Relaxed structures from a DFT study of CHNH2 adsorbed on Al-terminated Al3Ti(110)

They can include metastable forms and reference structures, such as a clean host or a free molecule. Learned potentials proposed many of the starting structures, and made any amorphous part.

A slab (Al66CH3NTi18), relaxed in rev-vdW-DF2 with the first 48 atoms held:
89
Lattice="10.842 0 0 -2.7105 12.9145 0 0 0 25" pbc="T T F"
Al 1.355 2.152 6
Al 4.066 2.152 6
Al 6.776 2.152 6
Al 9.487 2.152 6
Al -1.355 6.457 6
Al 1.355 6.457 6
Al 4.066 6.457 6
Al 6.776 6.457 6
Al -1.355 10.762 6
Al 1.355 10.762 6
Al 4.066 10.762 6
Al 6.776 10.762 6
Al 0 0 7.355
Ti 2.711 0 7.355
Al 5.421 0 7.355
Ti 8.132 0 7.355
Ti 0 4.305 7.355
Al 2.71 4.305 7.355
Ti 5.421 4.305 7.355
Al 8.132 4.305 7.355
Al 0 8.61 7.355
Ti 2.711 8.61 7.355
Al 5.421 8.61 7.355
Ti 8.131 8.61 7.355
Al 1.355 2.152 8.71
Al 4.066 2.152 8.71
Al 6.776 2.152 8.71
Al 9.487 2.152 8.71
Al -1.355 6.457 8.71
Al 1.355 6.457 8.71
Al 4.066 6.457 8.71
Al 6.776 6.457 8.71
Al -1.355 10.762 8.71
Al 1.355 10.762 8.71
Al 4.066 10.762 8.71
Al 6.776 10.762 8.71
Ti 0 0 10.066
Al 2.711 0 10.066
Ti 5.421 0 10.066
Al 8.132 0 10.066
Al 0 4.305 10.066
Ti 2.71 4.305 10.066
Al 5.421 4.305 10.066
Ti 8.132 4.305 10.066
Ti 0 8.61 10.066
Al 2.711 8.61 10.066
Ti 5.421 8.61 10.066
Al 8.131 8.61 10.066
Al 1.346 2.148 11.392
Al 6.774 2.139 11.44
Al 9.474 2.14 11.425
Al 4.06 2.151 11.389
Al -1.355 6.454 11.405
Al 1.356 6.46 11.406
Al 4.069 6.463 11.403
Al 6.78 6.456 11.404
Al -1.357 10.767 11.408
Al 1.361 10.768 11.412
Al 4.068 10.764 11.4
Al 6.782 10.762 11.41
Ti 0.023 4.311 12.773
Ti 5.422 4.304 12.769
Ti 2.711 8.605 12.778
Ti 8.138 8.597 12.781
Ti -0.002 12.908 12.764
Al 0.008 0.007 12.95
Ti 8.13 0.046 12.92
Al 2.726 4.324 12.937
Al 2.69 12.909 12.912
Al 8.147 4.26 12.95
Al 0.003 8.595 12.967
Al 5.426 8.594 12.953
Al 4.031 2.14 14.032
Al 1.423 2.171 14.025
Al 4.049 10.721 14.038
Al 9.648 2.218 14.111
Al -1.345 6.438 14.058
Al 1.361 6.448 14.059
Al 6.782 6.446 14.056
Al 4.072 6.454 14.06
Al -1.355 10.745 14.064
Al 6.788 10.73 14.062
Al 1.352 10.751 14.066
Al 6.64 2.29 14.153
C 7.832 0.972 15.016
H 7.243 0.27 15.625
N 9.014 1.486 15.809
H 9.61 0.713 16.139
H 8.764 2.071 16.615

A slab (Al66CH3NTi18), relaxed in rev-vdW-DF2 with the first 48 atoms held:
89
Lattice="10.842 0 0 -2.7105 12.9145 0 0 0 25" pbc="T T F"
Al 1.355 2.152 6
Al 4.066 2.152 6
Al 6.776 2.152 6
Al 9.487 2.152 6
Al -1.355 6.457 6
Al 1.355 6.457 6
Al 4.066 6.457 6
Al 6.776 6.457 6
Al -1.355 10.762 6
Al 1.355 10.762 6
Al 4.066 10.762 6
Al 6.776 10.762 6
Al 0 0 7.355
Ti 2.711 0 7.355
Al 5.421 0 7.355
Ti 8.132 0 7.355
Ti 0 4.305 7.355
Al 2.71 4.305 7.355
Ti 5.421 4.305 7.355
Al 8.132 4.305 7.355
Al 0 8.61 7.355
Ti 2.711 8.61 7.355
Al 5.421 8.61 7.355
Ti 8.131 8.61 7.355
Al 1.355 2.152 8.71
Al 4.066 2.152 8.71
Al 6.776 2.152 8.71
Al 9.487 2.152 8.71
Al -1.355 6.457 8.71
Al 1.355 6.457 8.71
Al 4.066 6.457 8.71
Al 6.776 6.457 8.71
Al -1.355 10.762 8.71
Al 1.355 10.762 8.71
Al 4.066 10.762 8.71
Al 6.776 10.762 8.71
Ti 0 0 10.066
Al 2.711 0 10.066
Ti 5.421 0 10.066
Al 8.132 0 10.066
Al 0 4.305 10.066
Ti 2.71 4.305 10.066
Al 5.421 4.305 10.066
Ti 8.132 4.305 10.066
Ti 0 8.61 10.066
Al 2.711 8.61 10.066
Ti 5.421 8.61 10.066
Al 8.131 8.61 10.066
Al 1.35 2.149 11.4
Al 4.073 2.151 11.402
Al -1.35 6.461 11.4
Al 1.356 6.466 11.4
Al 4.065 6.462 11.399
Al 6.776 6.46 11.4
Al -1.362 10.775 11.415
Al 1.361 10.775 11.413
Al 4.065 10.769 11.4
Al 6.777 10.767 11.399
Al 6.789 2.126 11.491
Al 9.477 2.125 11.491
Ti 0.024 4.338 12.746
Ti 2.714 0.006 12.781
Ti 5.404 4.339 12.751
Al 8.137 4.366 12.835
Ti 2.705 8.593 12.765
Ti 8.144 8.578 12.777
Al 2.713 4.331 12.93
Al 5.422 8.558 12.909
Al 0.004 0.027 12.986
Al 5.424 0.026 12.986
Al 0.006 8.601 12.964
Ti 5.425 12.871 12.951
Al 4.036 10.643 14.023
Al 6.818 10.641 14.022
Al 1.399 2.178 14.051
Al 4.033 2.177 14.052
Al -1.334 6.448 14.064
Al 6.773 6.446 14.071
Al 1.36 6.456 14.056
Al 4.059 6.455 14.061
Al -1.343 10.746 14.066
Al 1.353 10.749 14.065
Al 6.646 2.422 14.183
Al 9.626 2.425 14.184
N 8.137 0.337 15.268
C 8.137 1.819 15.36
H 4.603 12.827 15.712
H 6.25 12.828 15.712
H 8.136 2.214 16.392
